Relaxed crystal structures

TaCo2Ni (R-3m), relaxed in r2SCAN:
{"group": "R-3m", "cell": {"a": 5.135, "c": 18.661}, "sites": [["Ta", "3a", 0, 0, 0], ["Ta", "6c", 0, 0, 0.2161], ["Co", "18h", 0.1574, 0.8426, 0.5565], ["Ni", "9e", 0.5, 0, 0]]}

TaCo2Pd (R-3m), relaxed in r2SCAN:
{"group": "R-3m", "cell": {"a": 5.312, "c": 19.376}, "sites": [["Ta", "3a", 0, 0, 0], ["Ta", "6c", 0, 0, 0.2109], ["Co", "18h", 0.1601, 0.8399, 0.5543], ["Pd", "9e", 0.5, 0, 0]]}

VCo2Pt (R-3m), relaxed in r2SCAN:
{"group": "R-3m", "cell": {"a": 5.251, "c": 18.84}, "sites": [["V", "3a", 0, 0, 0], ["V", "6c", 0, 0, 0.214], ["Co", "18h", 0.1645, 0.8355, 0.5519], ["Pt", "9e", 0.5, 0, 0]]}

NbNiRh2 (R-3m), relaxed in r2SCAN:
{"group": "R-3m", "cell": {"a": 5.435, "c": 19.441}, "sites": [["Nb", "3a", 0, 0, 0], ["Nb", "6c", 0, 0, 0.2188], ["Rh", "18h", 0.1625, 0.8375, 0.5586], ["Ni", "9e", 0.5, 0, 0]]}

NbCo2Pd (R-3m), relaxed in r2SCAN:
{"group": "R-3m", "cell": {"a": 5.327, "c": 19.414}, "sites": [["Nb", "3a", 0, 0, 0], ["Nb", "6c", 0, 0, 0.2106], ["Co", "18h", 0.1599, 0.8401, 0.5542], ["Pd", "9e", 0.5, 0, 0]]}

VCo2Pd (R-3m), relaxed in r2SCAN:
{"group": "R-3m", "cell": {"a": 5.206, "c": 18.889}, "sites": [["V", "3a", 0, 0, 0], ["V", "6c", 0, 0, 0.2131], ["Co", "18h", 0.1641, 0.8359, 0.5523], ["Pd", "9e", 0.5, 0, 0]]}

VNiRh2 (R-3m), relaxed in r2SCAN:
{"group": "R-3m", "cell": {"a": 5.304, "c": 18.863}, "sites": [["V", "3a", 0, 0, 0], ["V", "6c", 0, 0, 0.2176], ["Rh", "18h", 0.1657, 0.8343, 0.5586], ["Ni", "9e", 0.5, 0, 0]]}

NbCo2Ni (R-3m), relaxed in r2SCAN:
{"group": "R-3m", "cell": {"a": 5.143, "c": 18.678}, "sites": [["Nb", "3a", 0, 0, 0], ["Nb", "6c", 0, 0, 0.2158], ["Co", "18h", 0.1573, 0.8427, 0.5564], ["Ni", "9e", 0.5, 0, 0]]}
